Relaxed structures: amorphous SiO2/HfO2 with an oxide layer of 50% Nb and 50% Sr

Each slab has the added oxide between SiO2 below and HfO2 above. Learned potentials melted, quenched and relaxed it. DFT then relaxed only its middle, for up to 12 steps.

A slab (Hf24Nb4O110Si24Sr4), relaxed in r2SCAN:
166
Lattice="10.5 0 0 0 10.5 0 0 0 29" pbc="T T F"
O 2.104 0.169 5.121
O 1.002 2.716 5.059
O 2.278 7.878 5.08
O 9.487 4.816 5.176
O 1.642 5.239 5.187
O 3.65 2.209 5.324
O 10.461 9.365 5.383
Si 0.465 4.179 5.601
Si 2.14 1.703 5.673
Si 1.547 9.244 5.662
O 7.857 9.764 5.729
O 6.905 5.936 5.824
O 4.192 6.049 5.766
Si 2.596 6.413 5.785
O 9.032 7.354 5.766
O 5.622 3.816 5.923
Si 8.516 5.862 6.037
O 6.033 1.217 6.095
Si 9.152 8.893 6.195
Si 4.952 2.414 6.271
Si 5.515 5.344 6.438
Si 6.982 0.121 6.798
O 0.287 3.91 7.191
O 2.01 1.713 7.309
O 2.138 6.531 7.34
O 1.738 9.137 7.266
O 8.753 5.523 7.601
O 6.092 9.52 7.627
O 8.085 0.843 7.781
O 4.447 2.524 7.822
O 9.304 9.105 7.83
O 5.449 5.414 8.074
O 3.814 0.083 8.189
Si 2.284 7.912 8.162
Si 9.769 4.477 8.291
Si 3.244 1.565 8.351
O 3.886 8.082 8.411
Si 4.805 9.402 8.598
Si 8.894 10.336 8.813
O 8.865 3.431 9.194
O 0.191 5.255 9.358
O 1.325 7.798 9.429
O 10.193 0.302 9.676
Si 5.327 5.218 9.68
O 2.961 2.01 9.89
O 3.961 4.372 9.943
O 7.777 9.989 9.876
O 5.273 9.479 10.15
O 6.697 4.518 10.301
O 5.017 6.614 10.44
Si 8.089 3.713 10.618
Si 3.04 3.365 10.803
Si 0.309 4.935 10.921
Si 6.749 9.32 10.935
Si 1.271 7.752 11.019
O 1.52 3.888 11.129
O 7.368 7.94 11.337
Si 0.118 10.495 11.254
O 9.281 4.57 11.466
O 2.793 7.959 11.482
O 0.161 8.816 11.523
O 7.767 2.436 11.561
O 0.673 6.352 11.643
O 1.522 0.52 11.68
Si 4.25 7.186 11.757
O 6.636 0.056 12.055
O 9.334 0.406 12.183
O 3.8 3.195 12.242
Si 7.876 1.046 12.458
Sr 3.653 10.481 12.512
O 3.829 5.88 12.642
O 4.982 8.304 12.595
Sr 8.938 7.365 12.836
Si 4.201 4.43 13.322
O 5.676 4.431 13.878
O 7.73 1.228 14.065
O 3.027 4.359 14.494
O 7.461 8.27 14.489
O 2.418 1.465 14.707
Sr 4.982 7.635 14.846
O 3.344 9.405 14.757
Sr 7.603 4.274 15.325
O 9.157 6.372 15.284
Nb 2.39 3.084 15.747
Nb 7.241 0.45 15.839
O 5.813 9.86 15.949
Nb 2.595 10.49 15.973
O 0.588 2.894 16.135
Nb 8.07 7.622 16.081
O 0.969 9.659 16.105
O 6.629 2.268 16.209
O 6.551 6.352 16.218
O 8.539 9.714 16.37
O 3.757 2.4 16.752
O 3.795 10.437 17.54
O 9.575 7.697 17.717
O 1.825 4.448 17.807
O 4.449 7.736 17.794
O 1.574 0.913 17.863
O 9.577 0.962 17.912
O 7.005 4.348 17.889
O 9.705 4.385 17.918
O 4.54 4.469 17.902
O 7.006 7.987 17.948
O 6.715 0.674 17.995
Hf 5.66 2.749 17.973
O 1.58 7.758 17.991
Hf 0.241 9.613 18.046
Hf 0.279 2.604 18.208
Hf 5.677 6.093 18.205
Hf 0.383 6.063 18.29
Hf 5.515 9.469 18.256
Hf 2.919 0.739 19.396
Hf 8.195 0.853 19.443
O 4.134 2.391 19.39
Hf 3.072 4.291 19.398
Hf 3.002 7.787 19.421
Hf 8.296 4.334 19.454
Hf 8.298 7.859 19.5
O 9.341 9.577 19.572
O 9.343 2.61 19.737
O 4.123 6.091 19.691
O 9.429 6.122 19.73
O 1.602 2.616 19.84
O 6.813 2.593 19.784
O 4.139 9.529 19.778
O 1.525 9.614 19.782
O 1.602 6.003 19.898
O 6.87 6.11 19.854
O 6.819 9.54 19.929
O 2.715 0.827 21.546
O 7.962 0.823 21.534
O 7.965 4.33 21.537
O 2.715 7.82 21.546
O 7.963 7.822 21.541
O 2.718 4.325 21.553
O 0.19 0.826 21.736
O 5.435 0.816 21.734
O 0.191 4.322 21.74
O 5.44 4.319 21.743
O 0.19 7.823 21.734
O 5.438 7.816 21.741
Hf 1.308 2.574 22.035
Hf 6.551 2.567 22.018
Hf 1.309 6.073 22.031
Hf 6.557 6.069 22.028
Hf 1.306 9.573 22.026
Hf 6.552 9.568 22.023
Hf 3.971 0.815 23.131
Hf 9.218 0.822 23.12
Hf 3.974 4.316 23.136
Hf 9.218 4.322 23.123
Hf 3.97 7.814 23.131
Hf 9.221 7.823 23.123
O 2.679 2.567 23.509
O 7.926 2.575 23.486
O 2.679 6.074 23.508
O 7.928 6.074 23.502
O 10.368 6.074 23.549
O 2.679 9.572 23.497
O 7.927 9.578 23.492
O 10.368 9.573 23.549
O 5.122 2.562 23.553
O 10.366 2.571 23.555
O 5.122 6.064 23.558
O 5.122 9.565 23.556

A slab (Hf24Nb4O110Si24Sr4), relaxed in r2SCAN:
166
Lattice="10.5 0 0 0 10.5 0 0 0 29" pbc="T T F"
O 3.56 4.599 5.102
O 1.228 3.155 5.305
O 5.62 2.829 5.429
O 6.222 5.467 5.357
O 1.014 5.761 5.455
O 0.452 0.403 5.7
Si 5.069 4.354 5.749
O 6.392 0.08 5.814
Si 2.032 4.522 5.754
O 8.871 6.285 5.77
O 6.923 8.059 5.878
O 0.21 8.219 5.96
Si 7.275 6.494 6.112
Si 0.953 1.858 6.266
Si 10.4 6.647 6.257
Si 6.131 1.59 6.381
Si 10.399 9.663 6.633
Si 7.186 9.444 6.692
O 8.786 9.761 6.803
O 2.431 1.623 6.876
O 7.603 1.926 6.94
O 10.278 2.245 7.32
O 4.848 4.446 7.356
O 2.263 4.556 7.366
O 5.017 1.381 7.534
O 8.531 4.134 7.696
O 7.056 6.276 7.703
Si 8.781 2.547 7.828
O 0.083 6.417 7.867
Si 3.51 1.493 8.068
O 0.661 9.747 8.078
O 6.623 9.384 8.228
Si 3.548 4.322 8.325
Si 7.683 5.137 8.634
O 3.064 0.186 8.877
O 3.448 2.837 8.972
Si 1.44 10.441 9.341
O 8.586 2.086 9.358
Si 10.315 6.072 9.406
O 3.651 5.344 9.537
O 6.593 4.487 9.6
O 8.741 5.832 9.624
Si 7.248 9.208 9.76
O 0.71 4.811 9.895
O 8.866 9.012 9.869
O 0.924 1.317 10.034
O 6.907 0.214 10.265
O 0.209 7.245 10.393
O 1.188 9.403 10.535
Si 7.813 1.503 10.653
O 6.397 8.206 10.699
Si 10.173 8.684 10.873
Sr 4.654 0.96 11.07
O 6.555 2.462 11.106
Si 3.871 5.483 11.142
Si 6.593 4.086 11.181
O 4.147 7.025 11.398
Si 0.955 4.638 11.496
Si 1.191 1.633 11.688
O 5.12 4.565 11.665
O 8.739 1.153 11.849
O 0.65 3.137 11.925
O 2.506 4.992 11.888
Si 5.267 8.098 11.93
O 2.736 1.523 11.997
O 7.961 4.358 11.954
O 4.49 9.456 12.168
O 10.399 5.489 12.352
O 9.926 8.977 12.383
O 0.513 0.75 12.845
Si 8.977 5.095 13.051
Sr 2.148 9.395 13.06
O 8.174 6.457 13.297
O 5.842 7.495 13.303
Nb 9.164 0.251 13.572
O 7.899 9.474 13.976
Si 6.805 6.521 14.168
O 6.096 5.053 14.281
O 9.289 4.235 14.351
O 2.353 7.421 14.468
O 8.393 1.627 14.587
Sr 2.222 3.625 14.877
O 2.511 0.419 15.061
O 4.656 2.578 15.229
O 10.122 10.187 15.195
O 10.104 7.555 15.321
O 7.239 7.036 15.626
O 0.492 2.255 15.817
Nb 5.477 4.042 15.819
Hf 8.432 8.665 15.769
Hf 9.111 2.969 15.913
Nb 1.301 7.252 15.896
O 3.984 5.195 16.043
O 1.052 5.34 16.227
Nb 1.185 0.402 16.266
O 7.3 4.011 16.486
O 6.786 9.637 16.584
Sr 4.425 10.443 16.722
O 1.594 9.042 16.796
O 8.941 1.595 17.595
O 9.145 9.233 17.626
O 2.161 1.177 17.722
O 9.485 4.093 17.714
O 2.242 6.801 17.847
O 5.956 1.267 17.888
O 5.845 6.495 17.934
O 5.18 3.915 17.988
O 9.355 6.568 17.982
Hf 7.634 0.112 18.102
Hf 7.681 5.388 18.125
Hf 3.935 5.53 18.059
Hf 0.62 5.247 18.296
O 2.504 4.148 18.393
O 4.111 8.963 18.905
Hf 2.08 2.386 19.385
Hf 5.84 2.53 19.355
Hf 9.296 2.659 19.366
O 7.523 3.863 19.403
Hf 5.761 7.88 19.43
Hf 2.239 8.147 19.415
Hf 9.361 8.083 19.358
O 0.577 9.107 19.509
O 7.38 9.109 19.479
O 0.464 3.809 19.687
O 0.396 1.355 19.88
O 7.579 1.35 19.884
O 3.986 1.756 19.862
O 4.016 6.533 19.876
O 0.6 6.606 19.863
O 7.543 6.582 19.86
O 2.254 2.54 21.517
O 5.757 2.544 21.514
O 9.248 2.547 21.518
O 2.27 7.79 21.51
O 5.763 7.793 21.51
O 9.256 7.794 21.516
O 2.259 0.014 21.706
O 5.763 0.018 21.704
O 9.261 0.017 21.708
O 2.262 5.263 21.709
O 5.762 5.265 21.712
O 9.262 5.268 21.719
Hf 0.51 1.13 21.999
Hf 4.011 1.132 21.994
Hf 7.51 1.136 21.997
Hf 0.515 6.378 21.999
Hf 4.014 6.381 21.996
Hf 7.511 6.384 22.002
Hf 2.26 3.794 23.102
Hf 5.759 3.794 23.102
Hf 9.258 3.795 23.106
Hf 2.264 9.043 23.094
Hf 5.763 9.046 23.094
Hf 9.262 9.047 23.099
O 0.504 2.498 23.472
O 4.009 2.501 23.469
O 7.503 2.502 23.474
O 0.514 4.94 23.532
O 4.008 4.944 23.527
O 7.509 4.945 23.531
O 0.519 7.749 23.466
O 4.018 7.751 23.467
O 7.508 7.753 23.474
O 0.512 10.19 23.525
O 4.011 10.194 23.519
O 7.514 10.196 23.522

A slab (Hf24Nb4O110Si24Sr4), relaxed in r2SCAN:
166
Lattice="10.5 0 0 0 10.5 0 0 0 29" pbc="T T F"
O 8.038 7.598 5.063
O 1.297 8.131 5.149
O 9.515 9.741 5.086
O 1.598 0.231 5.313
O 1.614 5.299 5.266
O 8.597 4.931 5.449
O 6.602 9.758 5.542
O 2.584 2.646 5.562
Si 0.568 9.525 5.646
Si 8.099 9.102 5.693
O 4.185 0.449 6.024
Si 8.619 6.443 6.027
Si 1.216 6.733 5.989
Si 2.69 1.112 6.145
O 0.085 3.268 6.061
Si 1.607 3.85 6.07
O 10.165 6.702 6.428
Si 9.147 3.828 6.524
O 7.977 2.748 6.69
Si 5.559 10.349 6.682
O 2.138 6.81 7.324
O 8.351 9.051 7.305
O 0.426 9.484 7.272
O 6.371 1.012 7.429
O 7.773 6.522 7.4
O 2.039 4.202 7.589
O 2.243 1.185 7.715
O 9.152 0.88 7.89
Si 7.746 1.691 7.886
O 5.19 9.317 7.913
O 9.245 4.48 8.032
Si 9.56 9.828 8.06
Si 2.451 5.575 8.337
Si 8.066 5.465 8.58
O 4.051 5.562 8.582
O 6.657 4.666 8.659
Si 2.496 1.01 9.343
O 4.105 0.848 9.385
O 7.598 2.171 9.438
Si 4.976 9.975 9.388
Si 5.348 5.147 9.532
O 1.397 5.71 9.539
O 9.655 9.425 9.601
O 8.457 6.147 9.959
O 6.319 0.017 10.056
O 1.987 10.113 10.118
O 1.985 2.291 10.23
O 4.243 8.806 10.212
O 5.889 6.372 10.492
O 4.956 3.992 10.584
Si 7.137 1.24 10.685
O 7.466 8.463 10.7
Si 7.36 6.876 10.924
Si 8.769 9.394 10.948
Si 2.834 8.976 10.99
Si 1.494 6.031 11.101
O 2.195 7.49 11.174
O 8.377 0.419 11.403
Si 2.183 2.995 11.73
O 2.219 4.693 11.719
O 6.344 2.11 11.774
O 0.1 6.126 11.942
Si 5.125 3.175 11.986
O 9.646 8.649 12.078
O 3.67 2.506 12.209
O 7.987 6.595 12.391
O 3.203 9.484 12.474
Si 9.507 7.138 12.678
O 1.098 2.649 12.844
O 5.473 4.061 13.308
O 1.194 8.825 13.942
Si 2.772 9.105 14.004
Sr 0.759 4.858 14.236
O 9.864 7.012 14.213
Sr 0.581 0.783 14.322
O 5.457 1.475 14.52
O 3.59 7.944 14.745
O 3.007 0.061 14.763
O 8.554 4.983 14.849
O 3.271 4.953 14.893
O 9.236 9.579 14.983
Nb 4.953 4.056 15.173
Sr 7.654 0.786 15.407
O 9.649 2.556 15.612
Nb 10.45 8.346 15.599
Nb 4.406 0.848 15.813
O 5.431 5.675 15.985
O 1.294 6.652 16.002
O 3.852 2.731 16.076
O 6.698 3.161 16.137
Nb 8.56 3.971 16.245
Hf 3.383 6.591 16.17
O 1.079 9.67 16.242
O 5.705 9.967 16.213
O 10.027 4.75 17.436
O 9.98 7.967 17.54
Sr 1.049 2.752 17.688
O 4.551 7.502 17.665
O 2.463 5.037 17.758
O 2.408 0.757 17.874
O 10.156 0.809 17.9
O 4.95 1.153 17.865
O 7.46 0.996 17.967
O 7.545 4.571 18.002
O 7.197 8.006 18.027
O 5.013 4.432 18.129
Hf 0.879 6.303 18.131
O 2.078 7.984 18.083
Hf 6.193 9.806 18.219
Hf 6.052 6.208 18.312
Hf 0.961 9.827 18.275
Hf 6.156 2.777 18.394
Hf 3.527 1.029 19.499
Hf 8.915 1 19.455
O 9.891 2.839 19.513
Hf 3.512 4.484 19.529
Hf 3.49 7.927 19.518
Hf 8.713 8.009 19.463
O 4.672 9.646 19.476
Hf 8.884 4.524 19.561
O 9.934 6.301 19.6
O 9.947 9.607 19.713
O 4.746 2.687 19.836
O 4.715 6.27 19.839
O 2.253 2.796 19.86
O 7.394 6.256 19.945
O 7.431 9.773 19.921
O 7.427 2.786 19.955
O 2.114 6.214 19.957
O 2.195 9.777 19.989
O 3.314 1.005 21.615
O 8.564 1.005 21.619
O 3.311 4.505 21.617
O 8.563 4.505 21.621
O 3.314 8.005 21.613
O 8.565 8.004 21.619
O 0.785 1.005 21.807
O 6.036 1.005 21.811
O 0.784 4.506 21.811
O 6.034 4.503 21.811
O 0.785 8.006 21.81
O 6.038 8.004 21.81
Hf 1.9 2.756 22.098
Hf 7.151 2.755 22.103
Hf 1.899 6.257 22.098
Hf 7.15 6.253 22.102
Hf 1.901 9.755 22.096
Hf 7.152 9.755 22.101
Hf 4.564 1.003 23.201
Hf 9.816 1.004 23.202
Hf 4.563 4.503 23.201
Hf 9.814 4.504 23.205
Hf 4.564 8.004 23.198
Hf 9.815 8.005 23.203
O 0.462 2.753 23.625
O 3.268 2.757 23.573
O 5.71 2.754 23.628
O 8.52 2.757 23.578
O 0.461 6.255 23.626
O 3.267 6.259 23.572
O 5.709 6.253 23.623
O 8.518 6.256 23.577
O 0.462 9.755 23.624
O 3.269 9.758 23.571
O 5.711 9.753 23.624
O 8.52 9.757 23.576

A slab (Hf24Nb4O110Si24Sr4), relaxed in r2SCAN:
166
Lattice="10.5 0 0 0 10.5 0 0 0 29" pbc="T T F"
O 3.55 8.438 5.009
O 6.117 7.909 5.071
O 8.722 7.001 5.242
O 0.806 8.001 5.204
O 2.307 5.9 5.451
Si 2.321 7.546 5.631
O 5.354 0.035 5.668
O 6.654 5.325 5.712
Si 4.986 8.916 5.696
Si 7.18 6.887 5.802
O 6.625 2.439 6.073
Si 10.06 7.42 6.108
O 7.717 10.283 6.537
Si 6.469 0.862 6.593
O 0.992 3.598 6.644
Si 6.401 3.985 6.654
Si 1.484 5.181 6.699
O 0.138 6.085 6.869
O 4.889 4.062 7.224
O 2.421 7.739 7.246
O 9.618 8.591 7.16
O 7.299 7.582 7.287
O 4.834 8.659 7.302
Si 8.091 9.01 7.524
O 7.447 4.266 7.853
O 2.571 5.163 7.925
Si 1.266 2.675 7.979
O 0.709 1.144 8.092
Si 3.432 8.661 8.096
O 2.777 10.134 8.089
O 6.251 1.048 8.218
O 2.889 2.609 8.17
Si 3.678 4.028 8.29
Si 1.459 0.069 9.092
O 7.987 9.143 9.112
O 0.697 3.587 9.166
Si 7.814 4.817 9.329
O 8.391 6.341 9.296
O 3.744 7.982 9.598
Si 5.931 0.805 9.742
O 0.462 9.387 9.659
O 4.105 4.402 9.792
O 5.399 9.812 9.842
Si 7.926 7.748 9.97
O 8.832 3.852 10.119
O 4.697 1.743 10.174
O 6.571 4.934 10.322
O 1.88 0.762 10.509
Si 10.414 3.853 10.543
O 6.413 7.582 10.511
O 7.262 1.105 10.588
Si 5.031 8.438 10.573
Si 5.124 4.803 11.014
O 9.053 7.973 11.107
Si 10.251 9.136 11.177
O 0.248 5.203 11.291
Sr 2.224 6.597 11.39
O 0.207 2.575 11.502
O 9.428 10.48 11.618
Si 4.392 2.174 11.702
Si 1.53 1.71 11.809
O 4.56 6.032 11.803
O 2.869 2.636 11.889
Si 7.941 0.552 11.961
O 5.356 3.458 11.959
O 4.58 8.842 12.076
O 0.848 8.549 12.16
O 6.981 9.817 12.481
O 4.941 0.975 12.644
Sr 8.7 5.67 12.633
Si 5.421 9.93 12.985
O 7.854 1.712 13.068
O 1.378 1.06 13.254
O 2.219 6.814 13.735
Nb 6.474 2.781 14.135
O 7.299 4.361 14.075
O 9.803 6.918 14.163
Nb 0.81 7.867 14.327
O 4.566 3.085 14.369
O 10.386 9.746 14.439
O 5.289 9.716 14.529
Si 1.187 0.215 14.632
O 2.42 9.655 14.729
Sr 4.015 6.123 15.194
O 6.855 1.847 15.628
Sr 8.812 0.409 15.86
O 0.865 1.071 15.967
O 3.787 1.183 16.075
O 2.582 4.267 16.097
O 1.196 7.77 16.146
Hf 3.959 9.726 16.071
Nb 3.958 3.052 16.223
O 5.419 4.344 16.389
O 4.988 8.012 16.453
O 2.505 9.685 17.799
O 10.433 2.788 17.893
O 10.383 6.15 17.912
O 7.547 6.24 17.932
O 10.359 9.744 17.856
O 7.598 10.033 17.882
O 5.109 10.066 17.924
O 5.082 2.513 17.997
O 2.489 2.666 17.978
Hf 1.044 1.009 18.084
O 7.558 2.605 18.128
O 2.395 6.235 18.06
Hf 1.042 7.915 18.141
Hf 6.161 7.882 18.124
Hf 1.128 4.513 18.212
O 5.123 6.172 18.153
Hf 6.276 4.499 18.25
Nb 6.338 1.023 18.524
Hf 8.949 6.232 19.422
Hf 9.066 2.798 19.499
Hf 3.698 6.237 19.543
Hf 3.662 9.749 19.51
Hf 8.985 9.694 19.452
O 10.077 0.992 19.619
Hf 3.699 2.689 19.58
O 10.077 7.97 19.644
O 4.821 8.075 19.631
O 4.841 4.379 19.721
O 10.156 4.5 19.721
O 7.551 8.062 19.845
O 2.312 0.928 19.883
O 4.952 0.976 19.929
O 2.311 4.43 19.927
O 7.616 4.497 19.925
O 2.308 8.057 19.919
O 7.545 0.914 20.007
O 3.45 2.739 21.624
O 8.699 2.736 21.622
O 3.451 6.228 21.622
O 8.7 6.233 21.622
O 3.453 9.729 21.618
O 8.706 9.731 21.621
O 0.92 2.731 21.813
O 6.171 2.733 21.816
O 0.921 6.23 21.813
O 6.172 6.231 21.818
O 0.926 9.732 21.82
O 6.176 9.73 21.81
Hf 2.037 0.983 22.103
Hf 7.289 0.983 22.098
Hf 2.041 4.482 22.104
Hf 7.289 4.482 22.104
Hf 2.04 7.98 22.1
Hf 7.292 7.981 22.104
Hf 4.702 2.731 23.209
Hf 9.951 2.732 23.207
Hf 4.703 6.229 23.21
Hf 9.954 6.231 23.207
Hf 4.705 9.729 23.202
Hf 9.953 9.73 23.209
O 0.597 0.983 23.631
O 3.406 0.984 23.573
O 5.847 0.978 23.623
O 8.654 0.985 23.575
O 0.601 4.479 23.63
O 3.407 4.489 23.583
O 5.851 4.478 23.634
O 8.658 4.489 23.58
O 0.602 7.979 23.63
O 3.41 7.982 23.572
O 5.852 7.983 23.63
O 8.66 7.983 23.579

A slab (Hf24Nb4O110Si24Sr4), relaxed in r2SCAN:
166
Lattice="10.5 0 0 0 10.5 0 0 0 29" pbc="T T F"
O 10.174 3.996 5.029
O 0.719 6.55 5.097
O 10.313 9.225 5.19
O 7.575 3.194 5.331
O 9.475 1.37 5.42
O 2.319 4.42 5.408
O 6.128 1.006 5.507
Si 9.132 2.937 5.738
O 4.923 3.544 5.682
Si 0.816 5 5.661
Si 0.765 8.012 5.801
O 4.152 6.164 5.95
O 2.261 8.677 5.861
Si 6.217 2.586 6.008
Si 10.264 0.127 6.074
O 5.412 8.695 6.084
Si 3.755 4.588 6.18
O 3.888 0.28 6.26
O 1.303 0.606 6.29
Si 5.433 10.312 6.401
Si 2.505 10.096 6.663
Si 4.936 7.294 6.826
O 9.269 3.171 7.342
O 0.504 5.069 7.259
O 6.242 6.45 7.273
O 0.287 7.834 7.345
O 9.679 10.195 7.537
O 6.409 2.52 7.634
O 3.454 4.271 7.744
O 8.171 8.088 7.695
O 6.099 10.469 7.884
Si 9.75 4.507 8.127
O 4.032 7.667 8.13
Si 9.619 8.668 8.095
O 8.523 5.543 8.253
Si 7.463 6.754 8.266
O 2.544 9.824 8.255
Si 6.594 1.3 8.695
O 8.102 1.099 9.224
Si 3.229 8.652 9.161
Si 3.573 4.045 9.303
O 10.257 4.219 9.614
O 9.779 8.656 9.676
O 3.268 2.488 9.794
O 6.982 6.97 9.788
O 0.163 1.566 9.895
O 2.035 7.875 9.943
O 5.044 4.031 10.047
O 2.572 5.064 10.036
O 5.767 1.462 10.074
O 4.212 9.237 10.318
Si 9.157 1.149 10.409
Si 4.697 2.51 10.641
Si 0.023 3.029 10.636
Si 9.54 8.875 11.253
O 9.09 2.537 11.363
Si 7.078 6.949 11.431
Si 1.712 7.702 11.529
O 9.092 10.44 11.46
O 1.146 3.517 11.647
Si 2.041 4.878 11.552
O 8.385 7.937 11.805
O 1.157 6.193 11.86
O 5.683 7.676 11.934
O 0.487 8.685 11.949
Si 4.475 8.802 11.892
O 4.502 2.409 12.231
O 7.362 5.616 12.202
O 3.113 7.894 12.305
O 3.268 4.705 12.574
O 4.659 9.879 13.01
Si 3.933 3.437 13.383
Sr 8.782 1.927 13.841
Sr 9.025 5.85 13.961
O 0.063 3.702 14.113
O 5.182 4.018 14.195
O 2.843 2.737 14.354
Sr 4.93 6.783 14.407
O 7.731 10.46 14.497
O 0.432 7.33 14.62
O 7.397 7.488 14.652
O 7.809 3.696 15.134
Sr 4.05 0.066 15.224
O 2.63 5.383 15.22
Nb 1.369 3.797 15.342
O 3.028 8.216 15.417
Nb 7.573 9.036 15.603
Nb 1.712 7.007 15.796
Nb 6.166 3.724 15.902
O 5.348 2.059 16.268
O 5.765 9.102 16.312
O 0.445 5.204 16.422
O 5.548 5.455 16.364
O 9.202 8.976 16.529
O 0.934 2.518 16.616
O 1.187 7.429 17.716
O 6.618 3.671 17.921
O 1.131 0.14 18.079
O 3.92 0.233 18.07
O 3.959 7.22 18.141
O 6.445 0.266 18.212
O 9.136 0.395 18.189
O 9.461 3.731 18.213
O 4.032 3.767 18.174
O 6.48 7.268 18.185
Hf 10.478 1.877 18.349
Hf 10.381 5.575 18.324
O 9.207 7.154 18.289
Hf 10.296 9.059 18.289
Hf 5.287 1.932 18.406
Hf 5.293 5.581 18.402
Hf 5.336 8.995 18.385
O 1.561 5.371 19.396
Hf 2.575 0.171 19.571
O 1.534 2.171 19.579
Hf 2.615 7.281 19.603
Hf 7.815 0.286 19.715
Hf 2.82 3.747 19.73
Hf 7.955 3.727 19.662
Hf 7.812 7.233 19.723
O 6.744 5.409 19.847
O 1.44 8.899 19.803
O 6.725 2.083 19.906
O 6.706 9.004 19.944
O 4.013 1.955 20.105
O 9.282 2.008 20.149
O 4.01 5.524 20.145
O 3.963 8.997 20.065
O 9.229 9.039 20.063
O 9.271 5.446 20.158
O 2.859 0.241 21.788
O 8.111 0.241 21.79
O 2.86 3.751 21.787
O 8.111 3.753 21.791
O 2.852 7.237 21.79
O 8.102 7.237 21.791
O 0.135 0.237 21.978
O 5.381 0.242 21.985
O 0.135 3.743 21.981
O 5.386 3.746 21.984
O 0.129 7.239 21.986
O 5.378 7.245 21.99
Hf 4.27 1.995 22.273
Hf 9.521 1.99 22.271
Hf 4.265 5.494 22.276
Hf 9.511 5.49 22.277
Hf 4.265 8.992 22.277
Hf 9.517 8.988 22.274
Hf 1.601 0.238 23.369
Hf 6.851 0.242 23.371
Hf 1.602 3.742 23.369
Hf 6.853 3.745 23.374
Hf 1.597 7.237 23.373
Hf 6.848 7.243 23.377
O 2.893 1.994 23.738
O 8.144 1.995 23.738
O 2.889 5.491 23.747
O 2.889 8.99 23.744
O 8.141 8.99 23.742
O 0.454 1.988 23.796
O 5.704 1.994 23.799
O 0.447 5.489 23.803
O 5.697 5.494 23.805
O 8.139 5.494 23.752
O 0.45 8.991 23.802
O 5.7 8.997 23.807
